Relaxed crystal structures

KLuO2 (R-3m), relaxed in r2SCAN+rVV10:
{"group": "R-3m", "cell": {"a": 3.367, "c": 18.433}, "sites": [["K", "3a", 0, 0, 0], ["Lu", "3b", 0, 0, 0.5], ["O", "6c", 0, 0, 0.2287]]}

RbLuO2 (P63/mmc), relaxed in r2SCAN+rVV10:
{"group": "P6_3/mmc", "cell": {"a": 3.394, "c": 12.908}, "sites": [["Rb", "2d", "1/3", "2/3", 0.75], ["Lu", "2a", 0, 0, 0], ["O", "4f", "1/3", "2/3", 0.0878]]}

Rb4Lu3BiO8 (P63/mmc), relaxed in r2SCAN+rVV10:
{"group": "P6_3/mmc", "cell": {"a": 6.897, "c": 12.918}, "sites": [["Rb", "2c", "1/3", "2/3", 0.25], ["Rb", "6h", 0.8332, 0.6664, 0.25], ["Bi", "2a", 0, 0, 0], ["Lu", "6g", 0.5, 0, 0], ["O", "12k", 0.1746, 0.3492, 0.0901], ["O", "4f", "1/3", "2/3", 0.5879]]}

Rb2LuScO4 (Pmma), relaxed in r2SCAN+rVV10:
{"group": "Pmma", "cell": {"a": 12.828, "b": 3.319, "c": 5.743}, "sites": [["Rb", "2e", 0.25, 0, 0.6648], ["Rb", "2f", 0.25, 0.5, 0.1688], ["Lu", "2a", 0, 0, 0], ["Sc", "2d", 0, 0.5, 0.5], ["O", "4i", 0.0854, 0, 0.3421], ["O", "4j", 0.0867, 0.5, 0.8234]]}

Rb4Lu2MgHfO8 (Pmma), relaxed in r2SCAN+rVV10:
{"group": "Pmma", "cell": {"a": 12.83, "b": 6.652, "c": 5.723}, "sites": [["Rb", "4k", 0.25, 0.2466, 0.6644], ["Rb", "2e", 0.25, 0, 0.1754], ["Rb", "2f", 0.25, 0.5, 0.1609], ["Lu", "4g", 0, 0.244, 0], ["Mg", "2c", 0, 0, 0.5], ["Hf", "2d", 0, 0.5, 0.5], ["O", "8l", 0.086, 0.2636, 0.3416], ["O", "4i", 0.0872, 0, 0.8295], ["O", "4j", 0.0867, 0.5, 0.8161]]}
